Relaxed surfaces of BeZn3Se4 (I-42m)

Miller indices refer to the conventional cell with roughly a = 5.5 Å, c = 11.1 Å. A slab's termination, or an adsorbate's site, needn't be the most stable one. Unless it was free, the lattice is the bulk crystal's, which may come from another functional.

A (110) slab (3 Be, 12 Se and 9 Zn atoms), relaxed in r2SCAN with the first 8 atoms held:
24
Lattice="6.7733 0 0 -2.2386 6.3927 0 0 0 23.861" pbc="T T F"
Se 3.336 2.439 10.889
Zn 3.387 0 11.013
Zn -1.119 3.196 11.013
Se -1.17 5.635 11.137
Be 0 0 12.972
Se -0.006 2.255 12.972
Zn 2.267 3.196 12.972
Se 2.405 5.653 12.972
Se -1.233 5.679 6.852
Se 3.225 2.517 7.097
Zn 3.065 0.199 7.556
Zn 5.36 3.434 7.556
Be 2.285 3.184 8.996
Zn -2.198 6.364 8.987
Se 0.148 2.435 9.057
Se 2.286 5.449 9.057
Se -1.138 5.612 14.765
Se 3.358 2.423 15.047
Zn -1.074 3.176 15.017
Zn 1.182 6.356 15.017
Zn 6.469 0.216 16.441
Be 1.98 3.4 16.416
Se 0.1 2.504 17.046
Se 2.205 5.47 17.046

A (102) slab (6 Be, 24 Se and 18 Zn atoms), relaxed in r2SCAN:
48
Lattice="5.5421 0 0 0 15.6506 0 0 0 23.9465" pbc="T T F"
Se 1.379 3.941 6.825
Se 1.436 7.997 6.92
Se 1.486 11.59 6.94
Se 1.198 15.625 7.052
Zn 2.459 5.938 7.526
Zn 2.453 1.938 7.554
Be 2.471 9.779 7.583
Zn 2.453 13.673 7.56
Zn 0.122 3.915 8.909
Zn 0.091 7.836 8.949
Zn 0.085 11.736 8.922
Se 4.138 9.793 8.969
Be 0.072 15.642 8.967
Se 4.331 1.853 9.054
Se 4.313 13.796 9.058
Se 4.183 5.86 9.181
Se 1.375 0.007 10.856
Se 1.542 4.02 10.944
Zn 2.859 1.956 11.029
Be 2.855 5.86 11.028
Se 1.546 7.705 10.971
Zn 2.844 13.677 11.047
Zn 2.838 9.784 11.055
Se 1.348 11.72 11.064
Zn 0.072 3.911 12.899
Se 4.119 5.868 12.882
Zn 0.067 7.804 12.892
Be 0.084 11.728 12.918
Zn 0.088 15.632 12.918
Se 4.317 9.883 12.975
Se 4.313 13.568 13.002
Se 4.146 1.931 13.09
Se 1.412 11.728 14.766
Se 1.56 0.085 14.893
Se 1.542 3.792 14.889
Be 2.843 1.946 14.98
Zn 2.856 5.852 15.024
Se 1.367 7.796 14.977
Zn 2.862 9.752 14.997
Zn 2.893 13.673 15.038
Zn 5.224 0 16.392
Zn 5.225 3.916 16.386
Be 5.242 7.809 16.364
Zn 5.23 11.65 16.42
Se 3.969 1.963 16.894
Se 4.257 5.998 17.007
Se 4.207 9.592 17.026
Se 4.15 13.647 17.121
